Relaxed crystal structures

PbO2 (P42/mnm), relaxed in PBE:
{"group": "P4_2/mnm", "cell": {"a": 5.083, "c": 3.439}, "sites": [["Pb", "2a", 0, 0, 0], ["O", "4f", 0.3081, 0.3081, 0]]}

PbO2 (Pnma), relaxed in PBE:
{"group": "Pnma", "cell": {"a": 5.519, "b": 3.806, "c": 7.621}, "sites": [["Pb", "4c", 0.2679, 0.25, 0.088], ["O", "4c", 0.385, 0.25, 0.3854], ["O", "4c", -0.0232, 0.75, 0.3668]]}

PbO2 (P-62m), relaxed in PBE:
{"group": "P-62m", "cell": {"a": 5.895, "c": 3.721}, "sites": [["Pb", "1b", 0, 0, 0.5], ["Pb", "2c", "1/3", "2/3", 0], ["O", "3f", 0.2731, 0, 0], ["O", "3g", 0.6184, 0, 0.5]]}

PbO2 (P321), relaxed in PBE:
{"group": "P321", "cell": {"a": 5.746, "c": 4.288}, "sites": [["Pb", "1a", 0, 0, 0], ["Pb", "2d", "1/3", "2/3", 0.322], ["O", "3e", 0.6325, 0, 0], ["O", "3f", 0.2924, 0, 0.5]]}

PbO2 (P42/nmc), relaxed in PBE:
{"group": "P4_2/nmc", "origin": 2, "cell": {"a": 3.779, "c": 5.758}, "sites": [["Pb", "2a", 0.75, 0.25, 0.75], ["O", "4d", 0.25, 0.25, 0.0647]]}

PbO2 (P-62c), relaxed in PBE:
{"group": "P-62c", "cell": {"a": 5.76, "c": 9.425}, "sites": [["Pb", "2b", 0, 0, 0.25], ["Pb", "4f", "1/3", "2/3", 0.0748], ["O", "6g", 0.2972, 0, 0], ["O", "6h", 0.6127, -0.0531, 0.25]]}

PbO2 (I4/mmm), relaxed in PBE:
{"group": "I4/mmm", "cell": {"a": 3.595, "c": 7.431}, "sites": [["Pb", "2a", 0, 0, 0], ["O", "4e", 0, 0, 0.397]]}
